Relaxed structures: Fm-3m Cu(110) on F-43m YNiSb(110)

3 cells of Cu(110) on 1 of YNiSb(110), with [1-1-2] along [1-10]; the film is strained by +2.1% and +2.1% in the plane and −1.2% along its normal. The learned potential PET-MAD placed the film on the substrate, for up to three pairs of terminations. DFT then relaxed up to 6 Å on each side of the interface, with the rest of the substrate held and the rest of the film rigid, and the same atoms of each slab alone.

The interface (30 Cu, 10 Ni, 10 Sb and 10 Y atoms), relaxed in r2SCAN+rVV10:
60
Lattice="4.4633 0 0 0 6.312 0 0 0 48" pbc="T T F"
Sb 2.232 0.065 7.442
Y 2.229 3.201 7.503
Ni 4.46 1.512 7.694
Sb 4.461 3.168 9.729
Ni 2.231 4.711 9.745
Y 0.001 6.306 9.752
Sb 2.232 0 11.978
Ni 0 1.578 11.978
Y 2.232 3.156 11.978
Y 0 0 14.21
Sb 0 3.156 14.21
Ni 2.232 4.734 14.21
Sb 2.232 0 16.441
Ni 0 1.578 16.441
Y 2.232 3.156 16.441
Y 0 0 18.673
Sb 0 3.156 18.673
Ni 2.232 4.734 18.673
Sb 2.232 0 20.904
Ni 0 1.578 20.904
Y 2.232 3.156 20.904
Sb 4.461 3.152 23.117
Ni 2.232 4.742 23.122
Y 0.003 6.305 23.147
Ni 0.003 1.56 25.339
Y 2.224 3.162 25.325
Sb 2.238 0.011 25.406
Sb 4.429 3.247 27.438
Ni 2.244 4.751 27.613
Y 0.012 0.08 27.701
Cu 2.298 0.015 29.62
Cu 3.728 2.145 29.635
Cu 0.89 4.24 29.636
Cu 0.059 0.045 30.788
Cu 1.53 2.118 30.795
Cu 3.073 4.262 30.776
Cu 3.764 2.151 32.045
Cu 0.814 4.25 32.049
Cu 2.295 0.054 32.063
Cu 0.064 0.047 33.279
Cu 1.538 2.151 33.28
Cu 3.04 4.256 33.272
Cu 2.294 0.043 34.511
Cu 3.777 2.151 34.511
Cu 0.804 4.252 34.513
Cu 0.061 0.043 35.755
Cu 1.548 2.147 35.755
Cu 3.036 4.251 35.755
Cu 2.293 0.044 36.977
Cu 3.781 2.148 36.977
Cu 0.806 4.252 36.977
Cu 0.063 0.046 38.191
Cu 1.551 2.15 38.191
Cu 3.039 4.254 38.191
Cu 2.293 0.043 39.487
Cu 3.78 2.147 39.487
Cu 0.805 4.251 39.487
Cu 0.06 0.042 40.583
Cu 1.547 2.146 40.583
Cu 3.035 4.25 40.583

The slab of F-43m YNiSb(110) alone (10 Ni, 10 Sb and 10 Y atoms), relaxed in r2SCAN+rVV10:
30
Lattice="4.4633 0 0 0 6.312 0 0 0 33.6" pbc="T T F"
Sb 2.232 0.065 6.694
Y 2.229 3.201 6.755
Ni 4.46 1.512 6.946
Sb 4.461 3.168 8.981
Ni 2.231 4.711 8.997
Y 0.001 6.306 9.004
Sb 2.232 0 11.23
Ni 0 1.578 11.23
Y 2.232 3.156 11.23
Y 0 0 13.462
Sb 0 3.156 13.462
Ni 2.232 4.734 13.462
Sb 2.232 0 15.693
Ni 0 1.578 15.693
Y 2.232 3.156 15.693
Y 0 0 17.925
Sb 0 3.156 17.925
Ni 2.232 4.734 17.925
Sb 2.232 0 20.157
Ni 0 1.578 20.157
Y 2.232 3.156 20.157
Sb 0 3.151 22.384
Ni 2.232 4.74 22.374
Y 0 6.302 22.391
Sb 2.232 0.023 24.636
Ni 0 1.514 24.615
Y 2.232 3.155 24.62
Ni 2.232 4.713 26.633
Y 0 0.026 26.841
Sb 0 3.2 26.919

The strained slab of Fm-3m Cu(110) alone (30 Cu atoms), relaxed in r2SCAN+rVV10:
30
Lattice="4.4633 0 0 0 6.312 0 0 0 24" pbc="T T F"
Cu 2.289 0.046 6.554
Cu 3.776 2.15 6.554
Cu 0.801 4.254 6.554
Cu 0.058 0.046 7.65
Cu 1.546 2.15 7.65
Cu 3.033 4.254 7.65
Cu 2.289 0.046 8.946
Cu 3.777 2.15 8.946
Cu 0.801 4.254 8.946
Cu 0.057 0.045 10.155
Cu 1.545 2.149 10.155
Cu 3.033 4.253 10.155
Cu 2.288 0.045 11.385
Cu 3.776 2.149 11.385
Cu 0.801 4.253 11.385
Cu 0.057 0.044 12.617
Cu 1.544 2.148 12.617
Cu 3.032 4.252 12.617
Cu 2.289 0.045 13.839
Cu 3.777 2.15 13.839
Cu 0.801 4.253 13.839
Cu 0.059 0.048 15.053
Cu 1.546 2.152 15.053
Cu 3.034 4.256 15.053
Cu 2.288 0.045 16.349
Cu 3.776 2.149 16.349
Cu 0.801 4.253 16.349
Cu 0.055 0.044 17.445
Cu 1.543 2.148 17.445
Cu 3.031 4.252 17.445
